Relaxed surfaces of PdTa2S6 (C2/m)

Miller indices refer to the conventional cell with roughly a = 11.8 Å, b = 3.3 Å, c = 10.0 Å, beta = 115.7°. A slab's termination, or an adsorbate's site, needn't be the most stable one. Unless it was free, the lattice is the bulk crystal's, which may come from another functional.

A (20-1) slab (3 Pd, 18 S and 6 Ta atoms), relaxed in r2SCAN+rVV10:
27
Lattice="3.2785 0 0 1.6392 9.1458 0 0 0 30.197" pbc="T T F"
S 3.278 8.717 7.429
S 3.278 5.766 7.94
S 1.639 3.023 7.973
Ta 1.639 7.432 8.782
Pd 1.639 1.05 9.238
Ta 3.278 3.817 9.675
S 1.639 5.483 10.515
S 3.278 8.214 10.49
S 1.639 2.542 11.032
S 3.278 0.606 13.303
S 3.278 4.074 13.838
S 1.639 6.811 13.809
Ta 3.278 8.473 14.656
Pd 3.278 2.096 15.098
Ta 1.639 4.865 15.541
S 3.278 0.119 16.359
S 3.278 6.527 16.387
S 3.278 3.586 16.894
S 1.639 1.651 19.165
S 1.639 5.125 19.707
S 3.278 7.855 19.682
Ta 3.278 0.375 20.522
Pd 1.639 3.143 20.959
Ta 3.278 5.906 21.415
S 1.639 1.169 22.224
S 1.639 7.572 22.257
S 1.639 4.621 22.768
